Relaxed crystal structures

CsLiMoO4 (I-4), relaxed in r2SCAN:
{"group": "I-4", "cell": {"a": 5.91, "c": 8.203}, "sites": [["Cs", "2b", 0, 0, 0.5], ["Li", "2c", 0, 0.5, 0.25], ["Mo", "2a", 0, 0, 0], ["O", "8g", 0.0638, 0.2356, 0.1242]]}

Rb2Mo2O7 (C2/c), relaxed in r2SCAN:
{"group": "C2/c", "cell": {"a": 13.969, "b": 7.895, "c": 7.775, "beta": 91.32}, "sites": [["Rb", "8f", 0.3536, 0.1392, 0.121], ["Mo", "8f", 0.1048, 0.1671, 0.3794], ["O", "4e", 0, 0.0763, 0.25], ["O", "8f", 0.0614, 0.3016, 0.5371], ["O", "8f", 0.1748, 0.2902, 0.2466], ["O", "8f", 0.1725, 0.0059, 0.4716]]}

RbNaMoO4 (I-4), relaxed in r2SCAN:
{"group": "I-4", "cell": {"a": 6.109, "c": 7.499}, "sites": [["Rb", "2b", 0, 0, 0.5], ["Na", "2c", 0, 0.5, 0.25], ["Mo", "2a", 0, 0, 0], ["O", "8g", 0.1386, 0.1916, 0.1364]]}

K2MoO4 (Pna21), relaxed in r2SCAN:
{"group": "Pna2_1", "cell": {"a": 7.829, "b": 10.587, "c": 6.3}, "sites": [["K", "4a", 0.014, 0.2145, 0], ["K", "4a", 0.1667, 0.564, 0.0061], ["Mo", "4a", 0.2077, 0.9094, 0.007], ["O", "4a", 0.0065, 0.0445, 0.5395], ["O", "4a", 0.1635, 0.5436, 0.45], ["O", "4a", 0.2215, 0.3425, 0.7488], ["O", "4a", 0.2302, 0.7956, 0.8022]]}

Rb2MoO4 (Pnma), relaxed in r2SCAN:
{"group": "Pnma", "cell": {"a": 8.116, "b": 6.341, "c": 11.112}, "sites": [["Rb", "4c", 0.6638, 0.25, 0.4246], ["Rb", "4c", 0.9994, 0.25, 0.7078], ["Mo", "4c", 0.2181, 0.25, 0.4194], ["O", "4c", 0.0016, 0.25, 0.4322], ["O", "4c", 0.3109, 0.25, 0.5642], ["O", "8d", 0.2846, 0.0222, 0.3413]]}

Rb2MoO4 (P21/c), relaxed in r2SCAN:
{"group": "P2_1/c", "cell": {"a": 6.414, "b": 8.095, "c": 12.453, "beta": 117.51}, "sites": [["Rb", "4e", 0.0163, 0.0004, 0.2913], ["Rb", "4e", 0.3017, 0.1647, 0.0743], ["Mo", "4e", 0.3416, 0.7193, 0.0808], ["O", "4e", 0.1753, 0.6892, 0.6457], ["O", "4e", 0.2486, 0.6904, 0.4359], ["O", "4e", 0.2879, 0.505, 0.0663], ["O", "4e", 0.3551, 0.2406, 0.8274]]}

K3NaMo2O8 (C2/c), relaxed in r2SCAN:
{"group": "C2/c", "cell": {"a": 10.37, "b": 6.023, "c": 15.189, "beta": 89.49}, "sites": [["Na", "4a", 0, 0, 0], ["K", "4e", 0, 0.9335, 0.25], ["K", "8f", 0.3265, -0.0269, 0.4156], ["Mo", "8f", 0.3392, 0.9754, 0.1387], ["O", "8f", 0.3249, 0.0576, 0.2496], ["O", "8f", 0.1864, 0.9491, 0.0883], ["O", "8f", 0.4214, 0.189, 0.0805], ["O", "8f", 0.4269, 0.7259, 0.1238]]}

KNaMoO4 (Cmcm), relaxed in r2SCAN:
{"group": "Cmcm", "cell": {"a": 6.162, "b": 9.802, "c": 7.786}, "sites": [["K", "4c", 0, 0.3102, 0.25], ["Na", "4a", 0, 0, 0], ["Mo", "4c", 0, 0.6611, 0.25], ["O", "8f", 0, 0.2318, 0.5687], ["O", "8g", 0.2349, 0.5553, 0.25]]}

KNaMoO4 (Cmcm), relaxed in LDA:
{"group": "Cmcm", "cell": {"a": 5.987, "b": 9.593, "c": 7.615}, "sites": [["K", "4c", 0, 0.31, 0.25], ["Na", "4a", 0, 0, 0], ["Mo", "4c", 0, 0.6595, 0.25], ["O", "8f", 0, 0.2315, 0.5655], ["O", "8g", 0.2402, 0.5515, 0.25]]}

KNaMoO4 (Pnma), relaxed in r2SCAN:
{"group": "Pnma", "cell": {"a": 12.914, "b": 7.344, "c": 5.384}, "sites": [["Na", "4a", 0, 0, 0], ["K", "4c", 0.2732, 0.25, 0.9777], ["Mo", "4c", 0.0769, 0.25, 0.4247], ["O", "4c", 0.0705, 0.25, 0.7554], ["O", "4c", 0.4537, 0.25, 0.2191], ["O", "8d", 0.142, 0.0567, 0.3082]]}

KNaMoO4 (C2/m), relaxed in r2SCAN:
{"group": "C2/m", "cell": {"a": 11.668, "b": 5.976, "c": 7.118, "beta": 113.46}, "sites": [["K", "4i", 0.491, 0, 0.225], ["Na", "4i", 0.8347, 0, 0.2515], ["Mo", "4i", 0.171, 0, 0.2419], ["O", "4i", 0.3258, 0, 0.4268], ["O", "4i", 0.0609, 0, 0.3564], ["O", "8j", 0.1521, 0.2425, 0.0896]]}
